Relaxed structures from a DFT study of gaseous SiF; name: fluorosilylidyne radical

They can include metastable forms and fragments. An ion may have rearranged or come apart. Learned potentials proposed many of the starting structures.

The neutral form of SiF (1 F and 1 Si atoms, doublet), relaxed in ωB97X-D3(BJ):
2
pbc="F F F"
Si 0.099 -0.361 -0.716
F -0.099 0.361 0.716

The cation of SiF (1 F and 1 Si atoms, charge +1, singlet), relaxed in ωB97X-D3(BJ):
2
pbc="F F F"
Si 0.138 -0.332 -0.681
F -0.138 0.332 0.681

The anion of SiF (1 F and 1 Si atoms, charge -1, triplet), relaxed in ωB97X-D3(BJ):
2
pbc="F F F"
Si 0.086 -0.354 -0.766
F -0.086 0.354 0.766
